Relaxed point defects in Ag2SnCdTe4 (I-4)

Each is one defect in a periodic cell, named by the atoms that it adds and removes. Nearby atoms may have rearranged, and its site needn't be the most stable one. Unless it was free, the lattice is the bulk crystal's, which may come from another functional.

Ag in place of one Sn atom (Ag13Cd6Sn5Te24, charge -3), relaxed in r2SCAN+rVV10:
48
Lattice="3.2327 -9.6982 -6.3765 3.2327 9.6982 -6.3765 9.6982 -3.2327 6.3765" pbc="T T T"
Ag 6.43 0.023 -12.63
Ag 6.546 -3.242 -9.567
Ag 6.334 3.292 -9.583
Cd 9.659 -0.155 -9.547
Te 4.894 -4.822 -7.973
Te 8.019 -1.635 -7.97
Te 4.931 1.623 -7.973
Sn 6.475 -6.497 -6.377
Ag 3.28 -3.16 -6.386
Ag 9.588 -3.226 -6.423
Ag 6.471 -0.016 -6.367
Sn 12.874 -0.012 -6.361
Ag 3.334 3.157 -6.411
Sn 6.493 6.413 -6.376
Ag 9.695 3.159 -6.294
Te 8.065 -4.869 -4.765
Te 4.803 -1.55 -4.806
Te 11.195 -1.592 -4.82
Te 8.117 1.525 -4.797
Te 4.864 4.834 -4.782
Te 4.834 -8.019 -4.715
Te 14.532 -4.877 -4.685
Cd 6.621 3.183 -3.258
Ag 9.684 -6.452 -3.181
Cd 6.301 -3.193 -3.244
Cd 12.938 -3.046 -3.157
Ag 3.203 -0.096 -3.164
Ag 9.718 0.084 -3.154
Cd 12.939 3.211 -3.162
Ag 9.685 6.468 -3.184
Te 8.136 -1.642 -1.659
Te 4.812 1.611 -1.666
Te 11.291 -11.335 -1.577
Te 8.091 -8.093 -1.633
Te 4.833 -4.944 -1.58
Te 11.29 -4.829 -1.629
Te 1.598 -1.603 -1.496
Te 11.331 1.584 -1.509
Te 8.093 4.899 -1.549
Ag 6.519 0.026 -0.107
Sn 9.703 -3.228 0.007
Sn 9.729 3.279 -0.003
Te 11.318 -8.042 1.493
Te 4.932 -1.629 1.51
Te 8.059 -4.838 1.597
Te 11.359 -1.639 1.601
Te 8.058 1.661 1.567
Cd 9.713 0.012 3.179

Ag in place of one Sn atom (Ag13Cd6Sn5Te24, charge -2, atomic moments summing to 0.7 μB), relaxed in r2SCAN+rVV10:
48
Lattice="3.2327 -9.6982 -6.3765 3.2327 9.6982 -6.3765 9.6982 -3.2327 6.3765" pbc="T T T"
Ag 6.433 0.023 -12.641
Ag 6.539 -3.257 -9.585
Cd 9.657 -0.122 -9.554
Ag 6.345 3.282 -9.588
Te 4.891 -4.816 -7.973
Te 7.987 -1.619 -7.988
Te 4.955 1.611 -7.973
Sn 6.479 -6.486 -6.384
Ag 3.274 -3.167 -6.386
Ag 9.588 -3.207 -6.426
Sn 12.886 -0.006 -6.369
Ag 3.325 3.159 -6.406
Sn 6.491 6.428 -6.371
Ag 6.475 -0.014 -6.344
Ag 9.699 3.169 -6.317
Te 8.069 -4.852 -4.77
Te 4.807 -1.56 -4.811
Te 11.209 -1.591 -4.812
Te 8.122 1.549 -4.804
Te 4.872 4.82 -4.777
Te 4.833 -8.011 -4.731
Te 14.539 -4.881 -4.7
Ag 9.681 -6.448 -3.19
Cd 6.307 -3.197 -3.226
Ag 3.205 -0.102 -3.169
Ag 9.71 0.072 -3.169
Cd 6.617 3.178 -3.22
Cd 12.944 3.22 -3.164
Cd 12.942 -3.082 -3.148
Te 8.132 -1.637 -1.655
Te 4.806 1.602 -1.661
Te 11.29 -11.337 -1.578
Te 8.095 -8.084 -1.63
Te 4.822 -4.937 -1.576
Te 11.286 -4.839 -1.624
Te 1.6 -1.6 -1.499
Te 11.327 1.576 -1.529
Te 8.097 4.913 -1.546
Ag 6.508 0.017 -0.1
Sn 9.701 -3.229 0.007
Sn 9.716 3.261 0.012
Te 11.321 -8.051 1.509
Te 4.924 -1.625 1.533
Te 8.06 -4.838 1.593
Te 11.365 -1.646 1.6
Te 8.048 1.649 1.575
Ag 6.461 -3.231 3.185
Cd 9.715 0.009 3.186

Cd in place of one Te atom (Ag12Cd7Sn6Te23, charge +2), relaxed in r2SCAN+rVV10:
48
Lattice="3.2327 -9.6982 -6.3765 3.2327 9.6982 -6.3765 9.6982 -3.2327 6.3765" pbc="T T T"
Ag 6.589 -3.172 -9.776
Ag 6.218 3.426 -9.341
Cd 10.056 -0.44 -9.111
Te 5.013 -4.705 -8.094
Te 4.86 1.551 -7.997
Te 7.965 -1.711 -7.912
Ag 3.369 -3.18 -6.497
Ag 9.69 -3.295 -6.378
Sn 6.263 -6.502 -6.332
Sn 6.485 0.034 -6.31
Sn 12.875 0.028 -6.298
Ag 9.669 3.25 -6.326
Sn 6.502 6.413 -6.317
Cd 3.648 -7.345 -5.551
Te 8.033 -4.94 -4.833
Te 14.52 -4.862 -4.769
Te 4.821 -1.571 -4.779
Te 11.238 -1.601 -4.774
Te 4.854 4.786 -4.82
Te 8.106 1.627 -4.727
Ag 9.675 -6.436 -3.248
Cd 12.829 -3.279 -3.178
Cd 6.515 -3.212 -3.25
Ag 3.269 0.034 -3.208
Ag 9.689 0.009 -3.17
Cd 6.431 3.211 -3.087
Te 11.355 -11.142 -1.622
Te 8.132 -7.999 -1.558
Te 4.881 -4.856 -1.616
Te 11.23 -4.91 -1.583
Te 8.098 -1.585 -1.598
Te 11.329 1.575 -1.614
Te 8.145 4.902 -1.615
Te 1.748 -1.547 -1.524
Te 4.718 1.619 -1.524
Ag 12.613 6.246 -0.283
Ag 6.484 0.062 -0.079
Sn 9.708 3.221 -0.051
Sn 9.695 -3.212 -0.008
Ag 12.937 -0.053 -0.028
Te 11.444 -8.042 1.502
Te 8.036 1.681 1.537
Te 8.122 -4.858 1.603
Te 11.353 -1.653 1.586
Te 4.966 -1.63 1.563
Cd 9.829 0.179 3.059
Ag 6.563 -3.235 3.196
Cd 9.767 -6.413 3.287

Cd in place of one Te atom (Ag12Cd7Sn6Te23, charge -2), loosely relaxed in r2SCAN+rVV10:
48
Lattice="3.2327 -9.6982 -6.3765 3.2327 9.6982 -6.3765 9.6982 -3.2327 6.3765" pbc="T T T"
Ag 6.571 -3.195 -9.644
Cd 9.418 0.005 -9.588
Ag 6.102 3.277 -9.365
Te 4.97 -4.752 -8.033
Te 4.748 1.505 -7.85
Te 8.055 -1.718 -7.85
Ag 3.332 -3.214 -6.426
Ag 9.985 -3.138 -6.368
Sn 6.485 -0.036 -6.296
Ag 3.266 3.361 -6.329
Sn 6.235 -6.592 -6.239
Ag 9.754 3.178 -6.245
Te 8.204 -4.839 -5.108
Te 4.945 5.003 -4.912
Te 14.464 -4.923 -4.72
Te 4.834 -1.616 -4.707
Te 11.371 -1.436 -4.745
Te 8.078 1.616 -4.71
Cd 4.288 -8.233 -4.607
Cd 6.6 -3.418 -3.358
Ag 9.56 -6.42 -3.325
Cd 12.794 -3.268 -3.185
Ag 3.257 0.096 -3.222
Cd 6.392 3.344 -3.187
Ag 9.649 -0.007 -3.095
Te 5.088 -5.285 -1.882
Te 7.895 -7.98 -1.761
Te 8.233 4.921 -1.683
Te 11.194 -4.956 -1.591
Te 8.001 -1.65 -1.609
Te 1.611 -1.387 -1.556
Te 11.321 1.648 -1.631
Te 4.792 1.701 -1.605
Te 11.515 -11.273 -1.541
Sn 3.473 -3.247 -0.314
Sn 9.706 -9.555 -0.162
Sn 9.67 -3.223 -0.035
Ag 6.341 0 -0.047
Sn 9.649 3.193 -0.012
Ag 12.715 6.292 -0.008
Te 11.338 -1.603 1.501
Te 11.384 -8.013 1.588
Te 8.018 -4.746 1.609
Te 7.987 1.599 1.562
Te 4.771 -1.533 1.657
Cd 9.805 0.119 3.144
Cd 9.766 -6.313 3.211
Ag 6.549 -2.983 3.207

Cd in place of one Sn atom (Ag12Cd7Sn5Te24, charge -2), relaxed in r2SCAN+rVV10:
48
Lattice="3.2327 -9.6982 -6.3765 3.2327 9.6982 -6.3765 9.6982 -3.2327 6.3765" pbc="T T T"
Ag 6.445 0.008 -12.69
Ag 6.488 -3.23 -9.571
Ag 6.407 3.249 -9.569
Cd 9.668 -0.091 -9.548
Te 4.883 -4.828 -7.969
Te 8.057 -1.667 -7.993
Te 4.871 1.652 -7.985
Sn 6.477 -6.481 -6.378
Ag 3.249 -3.204 -6.374
Ag 9.642 -3.228 -6.399
Cd 6.469 -0.012 -6.382
Sn 12.889 -0.01 -6.365
Ag 3.288 3.197 -6.383
Sn 6.479 6.43 -6.374
Ag 9.705 3.203 -6.326
Te 4.833 -8.038 -4.756
Te 8.088 -4.873 -4.769
Te 4.795 -1.6 -4.779
Te 11.226 -1.59 -4.803
Te 8.132 1.584 -4.78
Te 4.837 4.858 -4.779
Te 14.537 -4.874 -4.737
Ag 9.689 -6.464 -3.182
Cd 6.373 -3.207 -3.219
Cd 12.936 -3.125 -3.169
Ag 3.223 -0.053 -3.173
Ag 9.71 0.058 -3.17
Cd 6.555 3.205 -3.241
Cd 12.941 3.22 -3.182
Ag 9.682 6.464 -3.185
Te 11.281 -11.337 -1.584
Te 8.096 -8.076 -1.613
Te 4.83 -4.914 -1.582
Te 11.289 -4.853 -1.615
Te 8.131 -1.617 -1.631
Te 4.819 1.608 -1.636
Te 8.096 4.885 -1.565
Te 1.616 -1.602 -1.535
Te 11.32 1.591 -1.544
Ag 6.494 0.013 -0.055
Sn 9.712 -3.224 -0.001
Sn 9.714 3.256 -0.013
Te 11.323 -8.087 1.537
Te 4.906 -1.632 1.542
Te 8.07 -4.816 1.594
Te 11.354 -1.64 1.603
Te 8.059 1.653 1.576
Cd 9.706 0.003 3.185

Cd in place of one Sn atom (Ag12Cd7Sn5Te24, charge -1, atomic moments summing to 0.7 μB), relaxed in r2SCAN+rVV10:
48
Lattice="3.2327 -9.6982 -6.3765 3.2327 9.6982 -6.3765 9.6982 -3.2327 6.3765" pbc="T T T"
Ag 6.441 0.01 -12.692
Ag 6.5 -3.247 -9.59
Ag 6.399 3.257 -9.592
Cd 9.673 -0.088 -9.546
Te 4.889 -4.821 -7.973
Te 8.038 -1.667 -8.001
Te 4.897 1.657 -7.986
Sn 6.474 -6.481 -6.375
Ag 3.246 -3.2 -6.394
Ag 9.637 -3.23 -6.409
Sn 12.896 -0.008 -6.37
Ag 3.277 3.197 -6.396
Sn 6.482 6.441 -6.366
Cd 6.475 -0.015 -6.339
Ag 9.708 3.205 -6.347
Te 4.829 -8.04 -4.755
Te 8.084 -4.856 -4.773
Te 4.784 -1.608 -4.781
Te 11.222 -1.593 -4.808
Te 8.147 1.602 -4.775
Te 4.848 4.834 -4.785
Te 14.546 -4.87 -4.73
Ag 9.684 -6.458 -3.196
Cd 6.365 -3.212 -3.198
Cd 12.934 -3.126 -3.151
Ag 3.215 -0.057 -3.174
Ag 9.714 0.048 -3.175
Cd 6.557 3.202 -3.203
Cd 12.947 3.227 -3.171
Ag 9.686 6.461 -3.197
Te 11.279 -11.343 -1.586
Te 8.101 -8.069 -1.618
Te 4.816 -4.92 -1.581
Te 11.28 -4.855 -1.62
Te 8.134 -1.619 -1.634
Te 4.811 1.599 -1.635
Te 11.31 1.592 -1.552
Te 8.108 4.896 -1.562
Te 1.62 -1.594 -1.529
Ag 6.495 0.008 -0.069
Sn 9.71 -3.228 0.008
Sn 9.708 3.251 0.012
Te 11.325 -8.074 1.533
Te 4.913 -1.626 1.548
Te 8.067 -4.825 1.592
Te 11.363 -1.638 1.599
Te 8.05 1.643 1.579
Cd 9.705 0.003 3.196

Sn in place of one Te atom (Ag12Cd6Sn7Te23, charge -2), relaxed in r2SCAN+rVV10:
48
Lattice="3.2327 -9.6982 -6.3765 3.2327 9.6982 -6.3765 9.6982 -3.2327 6.3765" pbc="T T T"
Ag 6.527 -3.163 -9.574
Ag 6.227 3.21 -9.59
Te 4.974 -4.792 -7.987
Te 8.151 -1.625 -7.974
Te 4.815 1.591 -7.866
Ag 3.32 -3.239 -6.394
Ag 9.759 -3.214 -6.365
Sn 6.528 -0.045 -6.38
Ag 3.244 3.304 -6.298
Sn 6.299 -6.614 -6.241
Te 8.137 -4.909 -4.901
Te 14.578 -4.856 -4.798
Te 4.857 -1.587 -4.757
Te 11.324 -1.558 -4.777
Te 8.124 1.615 -4.786
Te 4.888 4.949 -4.808
Sn 4.53 -8.101 -4.66
Cd 6.4 -9.633 -3.457
Cd 6.504 -3.362 -3.254
Ag 9.629 -6.469 -3.178
Cd 12.92 -3.244 -3.182
Ag 9.686 0.001 -3.167
Ag 3.276 0.055 -3.184
Cd 6.45 3.254 -3.189
Ag 9.812 6.437 -3.098
Te 4.788 -5.048 -1.766
Te 8.029 -8.13 -1.672
Te 11.352 -11.28 -1.57
Te 11.275 -4.907 -1.589
Te 8.079 -1.64 -1.618
Te 1.687 -1.527 -1.565
Te 4.838 1.646 -1.577
Te 11.303 1.6 -1.586
Te 8.151 4.861 -1.582
Ag 6.471 -6.491 -0.086
Sn 3.407 -3.228 -0.059
Sn 9.706 -9.617 -0.02
Sn 9.695 -3.24 -0.008
Ag 6.431 -0.022 -0.018
Sn 9.685 3.198 0.05
Ag 12.908 6.444 -0.027
Te 8.021 -4.844 1.539
Te 11.3 -7.975 1.594
Te 11.322 -1.634 1.59
Te 8.012 1.61 1.608
Te 4.998 -1.675 1.675
Cd 9.694 -6.365 3.243
Cd 9.752 0.079 3.215

Sn in place of one Te atom (Ag12Cd6Sn7Te23, charge -1, atomic moments summing to 0.6 μB), relaxed in r2SCAN+rVV10:
48
Lattice="3.2327 -9.6982 -6.3765 3.2327 9.6982 -6.3765 9.6982 -3.2327 6.3765" pbc="T T T"
Ag 6.522 -3.153 -9.59
Ag 6.285 3.213 -9.503
Te 4.967 -4.785 -8.007
Te 8.123 -1.667 -7.918
Te 4.828 1.557 -7.897
Ag 3.312 -3.231 -6.416
Sn 6.303 -6.593 -6.271
Ag 9.801 -3.251 -6.343
Sn 6.515 -0.043 -6.347
Ag 3.251 3.263 -6.327
Te 8.121 -4.905 -4.897
Te 14.577 -4.863 -4.826
Te 4.844 -1.6 -4.756
Te 11.324 -1.555 -4.768
Te 8.122 1.613 -4.777
Te 4.863 4.924 -4.806
Sn 4.547 -8.162 -4.699
Cd 6.526 -3.322 -3.252
Cd 6.363 -9.577 -3.216
Ag 9.644 -6.462 -3.218
Cd 12.909 -3.277 -3.204
Ag 3.279 0.036 -3.184
Ag 9.688 0.008 -3.16
Cd 6.449 3.251 -3.177
Te 11.294 -11.301 -1.67
Te 4.83 -4.963 -1.682
Te 8.127 -8.1 -1.599
Te 11.27 -4.913 -1.598
Te 8.087 -1.623 -1.605
Te 1.677 -1.533 -1.557
Te 4.82 1.644 -1.572
Te 11.317 1.595 -1.595
Te 8.163 4.873 -1.614
Sn 9.751 -9.679 0.002
Ag 6.49 -6.485 -0.039
Sn 3.322 -3.236 -0.038
Sn 9.715 -3.23 -0.015
Ag 6.436 -0.024 -0.022
Sn 9.693 3.205 0.012
Te 11.379 -8.04 1.589
Te 8.063 -4.832 1.564
Te 4.854 -1.597 1.625
Te 11.338 -1.638 1.597
Te 8.023 1.624 1.576
Ag 6.479 -3.218 3.133
Cd 9.733 -6.407 3.225
Cd 9.75 0.087 3.191
Ag 9.621 -3.206 6.311

Sn in place of one Ag atom (Ag11Cd6Sn7Te24, charge +3), loosely relaxed in r2SCAN+rVV10:
48
Lattice="3.2327 -9.6982 -6.3765 3.2327 9.6982 -6.3765 9.6982 -3.2327 6.3765" pbc="T T T"
Ag 6.449 -3.225 -9.561
Sn 6.466 3.22 -9.556
Cd 9.787 -0.063 -9.449
Te 4.84 -4.808 -8.004
Te 8.057 -1.681 -7.968
Te 4.82 1.615 -7.943
Sn 6.512 -6.341 -6.442
Ag 3.306 -3.214 -6.367
Ag 9.72 -3.25 -6.368
Ag 16.098 -3.233 -6.393
Sn 12.919 -0.158 -6.44
Ag 9.719 3.179 -6.36
Sn 6.586 -0.027 -6.318
Sn 6.343 6.493 -6.294
Te 4.852 -8.096 -4.812
Te 8.158 -4.894 -4.761
Te 14.586 -4.896 -4.798
Te 11.232 -1.568 -4.762
Te 4.8 -1.515 -4.79
Te 8.117 1.64 -4.739
Te 4.787 4.839 -4.731
Cd 12.856 -3.312 -3.308
Cd 6.528 -3.162 -3.326
Ag 9.753 -6.471 -3.171
Ag 3.214 0.035 -3.174
Ag 9.635 -0.002 -3.152
Ag 9.675 6.443 -3.218
Cd 6.449 3.229 -3.113
Cd 12.842 3.298 -3.095
Te 11.324 -11.377 -1.683
Te 8.187 -8.048 -1.557
Te 11.32 -4.895 -1.565
Te 4.863 -4.841 -1.578
Te 1.638 -1.553 -1.587
Te 8.064 -1.604 -1.578
Te 11.256 1.569 -1.602
Te 8.114 4.886 -1.59
Te 4.779 1.575 -1.549
Sn 9.703 -3.233 -0.027
Ag 6.473 0.017 0.015
Ag 12.902 0.054 0.015
Sn 9.685 3.231 -0.01
Te 11.366 -1.66 1.55
Te 11.329 -8.085 1.568
Te 8.047 -4.826 1.553
Te 4.874 -1.645 1.561
Te 8.051 1.648 1.577
Cd 9.723 0.006 3.101

Sn in place of one Ag atom (Ag11Cd6Sn7Te24, charge +2, atomic moments summing to 0.7 μB), relaxed in r2SCAN+rVV10:
48
Lattice="3.2327 -9.6982 -6.3765 3.2327 9.6982 -6.3765 9.6982 -3.2327 6.3765" pbc="T T T"
Ag 6.521 -3.245 -9.57
Ag 6.412 3.247 -9.561
Cd 9.727 -0.069 -9.503
Te 4.873 -4.788 -7.974
Te 8.033 -1.647 -7.951
Te 4.89 1.641 -7.959
Sn 6.542 -6.402 -6.459
Ag 3.241 -3.192 -6.379
Ag 9.689 -3.226 -6.377
Sn 6.461 0.001 -6.353
Ag 3.237 3.195 -6.371
Ag 9.68 3.237 -6.354
Sn 12.845 0.075 -6.313
Sn 6.545 6.361 -6.312
Te 8.116 -4.861 -4.779
Te 4.812 -1.586 -4.775
Te 11.239 -1.578 -4.783
Te 8.116 1.588 -4.785
Te 4.806 4.845 -4.789
Te 4.897 -7.985 -4.746
Te 14.467 -4.942 -4.703
Ag 9.686 -6.446 -3.189
Cd 6.476 -3.208 -3.197
Ag 3.26 0.048 -3.193
Ag 9.674 0.011 -3.17
Cd 6.471 3.216 -3.205
Cd 12.858 3.18 -3.242
Ag 9.675 6.426 -3.19
Cd 12.86 -3.144 -3.125
Te 11.191 -11.208 -1.681
Te 1.755 -1.712 -1.662
Te 8.084 -8.015 -1.603
Te 4.848 -4.902 -1.628
Te 11.277 -4.885 -1.598
Te 8.11 -1.591 -1.587
Te 4.854 1.57 -1.585
Te 11.296 1.556 -1.581
Te 8.08 4.881 -1.59
Sn 9.633 3.171 -0.073
Sn 9.692 -3.238 -0.012
Ag 6.491 -0.021 0.013
Te 11.358 -8.085 1.569
Te 8.045 -4.814 1.586
Te 11.348 -1.669 1.581
Te 4.891 -1.64 1.594
Te 8.026 1.648 1.605
Cd 9.79 0.059 3.103
Sn 9.685 -3.245 6.334

Sn in place of one Cd atom (Ag12Cd5Sn7Te24, charge +2), loosely relaxed in r2SCAN+rVV10:
48
Lattice="3.2327 -9.6982 -6.3765 3.2327 9.6982 -6.3765 9.6982 -3.2327 6.3765" pbc="T T T"
Ag 6.428 -3.211 -9.53
Te 4.842 -4.832 -7.988
Te 8.054 -1.625 -7.976
Te 4.882 1.653 -8.002
Ag 9.67 -3.235 -6.381
Sn 6.383 -0.047 -6.411
Sn 12.92 -0.006 -6.377
Ag 3.257 3.191 -6.361
Sn 6.435 -6.39 -6.348
Te 4.827 -8.051 -4.816
Te 8.137 -4.881 -4.776
Te 14.574 -4.867 -4.799
Te 4.807 -1.618 -4.765
Te 11.251 -1.59 -4.803
Te 8.103 1.602 -4.793
Te 4.831 4.876 -4.758
Cd 6.46 -9.667 -3.196
Ag 3.236 -6.465 -3.224
Cd 6.495 -3.235 -3.184
Cd 12.897 -3.231 -3.194
Ag 3.215 -0.014 -3.199
Ag 9.717 0.013 -3.163
Sn 6.471 3.22 -3.182
Ag 9.68 -6.468 -3.138
Te 11.244 -11.374 -1.593
Te 8.078 -8.052 -1.565
Te 4.829 -4.903 -1.619
Te 11.29 -4.883 -1.588
Te 1.651 -1.586 -1.566
Te 8.127 -1.593 -1.593
Te 4.829 1.584 -1.596
Te 11.346 1.58 -1.59
Te 8.113 4.861 -1.596
Ag 12.922 -12.915 0.003
Ag 12.922 -6.474 0.005
Ag 6.484 -6.424 0.013
Sn 3.315 -3.205 -0.044
Sn 9.716 -3.236 -0.003
Ag 6.52 -0.007 0.006
Sn 9.744 3.145 0.044
Te 11.338 -8.118 1.58
Te 8.066 -4.807 1.6
Te 4.878 -1.601 1.582
Te 11.339 -1.64 1.602
Te 8.027 1.651 1.624
Ag 6.445 -3.218 3.144
Cd 9.731 -6.447 3.161
Cd 9.662 -0.043 3.188

Cd in place of one Ag atom (Ag31Cd17Sn16Te64, charge +1), relaxed in r2SCAN+rVV10:
128
Lattice="0 -12.931 -12.753 -12.931 0 -12.753 12.931 0 -12.753" pbc="T T T"
Te -1.632 -11.332 -33.44
Te -4.827 -11.348 -30.288
Te 1.653 -11.33 -30.276
Te -1.655 -8.067 -30.273
Ag -3.233 -12.929 -28.69
Cd -0.001 -9.7 -28.666
Ag 3.229 -6.468 -28.691
Te -8.113 -11.347 -27.086
Te -1.644 -11.346 -27.084
Te 4.825 -11.34 -27.092
Te -4.827 -8.058 -27.088
Te 1.643 -8.052 -27.085
Te -1.635 -4.881 -27.093
Ag -6.449 -12.928 -25.52
Ag 0.003 -12.927 -25.51
Sn -3.23 -9.694 -25.502
Sn 3.231 -9.704 -25.503
Sn 9.68 -9.745 -25.536
Ag 0.001 -6.469 -25.511
Sn 3.23 -3.241 -25.505
Te -11.292 -11.327 -23.943
Te -4.87 -11.285 -23.915
Te 1.585 -11.283 -23.909
Te 8.034 -11.282 -23.909
Te -8.037 -8.111 -23.906
Te -1.586 -8.111 -23.911
Te 4.869 -8.11 -23.918
Te -4.872 -4.815 -23.903
Te 1.589 -4.824 -23.91
Te -1.588 -1.662 -23.917
Cd -3.23 -12.923 -22.319
Cd -12.93 -9.7 -22.318
Ag -6.444 -9.699 -22.315
Ag -0.002 -9.697 -22.317
Ag 6.443 -9.695 -22.315
Cd -3.226 -6.468 -22.323
Cd 3.227 -6.474 -22.32
Cd 9.656 -6.44 -22.28
Ag -0.008 -3.254 -22.32
Ag -6.469 -3.232 -22.31
Cd 3.277 -0.037 -22.279
Te -8.037 -11.288 -20.719
Te -1.59 -11.284 -20.72
Te 4.866 -11.289 -20.718
Te -11.3 -8.071 -20.681
Te -4.865 -8.109 -20.716
Te 1.59 -8.113 -20.719
Te 8.038 -8.112 -20.713
Te -8.06 -4.821 -20.706
Te -1.594 -4.827 -20.713
Te 4.877 -4.828 -20.727
Te 1.592 -1.665 -20.726
Te -4.872 -1.648 -20.705
Ag -9.666 -9.724 -19.124
Ag -3.222 -9.697 -19.144
Ag 3.231 -9.697 -19.144
Ag 9.676 -9.677 -19.125
Sn -6.458 -6.468 -19.132
Sn 0.005 -6.466 -19.135
Sn 6.457 -6.459 -19.12
Sn 12.881 -6.45 -19.105
Ag -3.226 -3.239 -19.137
Ag 3.246 -3.247 -19.142
Sn 0.049 -0.019 -19.107
Sn 6.474 -0.007 -19.121
Te -4.817 -11.339 -17.54
Te 1.647 -11.348 -17.546
Te 4.816 -8.054 -17.534
Te -8.105 -8.047 -17.534
Te -1.646 -8.044 -17.543
Te -11.29 -4.89 -17.546
Te -4.822 -4.878 -17.536
Te 1.639 -4.874 -17.541
Te 8.111 -4.876 -17.539
Te -8.109 -1.588 -17.532
Te -1.643 -1.575 -17.544
Te 4.819 -1.589 -17.539
Cd 0.001 -9.696 -15.98
Cd -6.466 -9.7 -15.945
Cd 6.464 -9.696 -15.943
Ag -3.233 -6.462 -15.943
Ag 3.234 -6.451 -15.946
Ag 9.688 -6.461 -15.93
Cd -6.465 -3.235 -15.945
Cd -0.001 -3.233 -15.946
Cd 6.463 -3.234 -15.945
Ag 3.239 -0.007 -15.933
Ag 9.69 -0.012 -15.949
Te -1.626 -11.351 -14.36
Te 1.627 -8.046 -14.355
Te -4.817 -8.05 -14.335
Te -8.109 -4.877 -14.345
Te -1.645 -4.874 -14.34
Te 4.827 -4.88 -14.334
Te -11.286 -1.592 -14.341
Te -4.82 -1.592 -14.345
Te 1.634 -1.585 -14.34
Te 8.103 -1.587 -14.338
Sn 3.255 -9.653 -12.781
Ag -6.474 -6.469 -12.765
Ag 6.482 -6.455 -12.759
Ag 0.032 -6.435 -12.774
Sn -3.229 -3.228 -12.75
Sn 3.239 -3.223 -12.761
Sn 9.693 -3.241 -12.763
Ag 6.452 -0.012 -12.763
Ag 12.908 -0.02 -12.777
Te -1.632 -8.071 -11.193
Te -4.88 -4.822 -11.17
Te 1.588 -4.798 -11.157
Te -8.048 -1.646 -11.175
Te -1.591 -1.639 -11.158
Te 4.871 -1.646 -11.151
Cd 3.261 -6.427 -9.61
Ag -6.466 -3.234 -9.568
Ag -0.004 -3.212 -9.562
Cd 3.221 0.001 -9.569
Cd 9.661 -0.042 -9.616
Te -1.596 -4.806 -7.972
Te -4.876 -1.639 -7.972
Te 1.592 -1.642 -7.958
Ag -3.242 -3.22 -6.387
Ag 3.231 -3.227 -6.384
Sn -0.004 0.001 -6.381
Sn 6.458 0.001 -6.378
Te -1.641 -1.589 -4.787
Cd -0.002 -3.232 -3.193
Ag 3.229 -0.001 -3.191
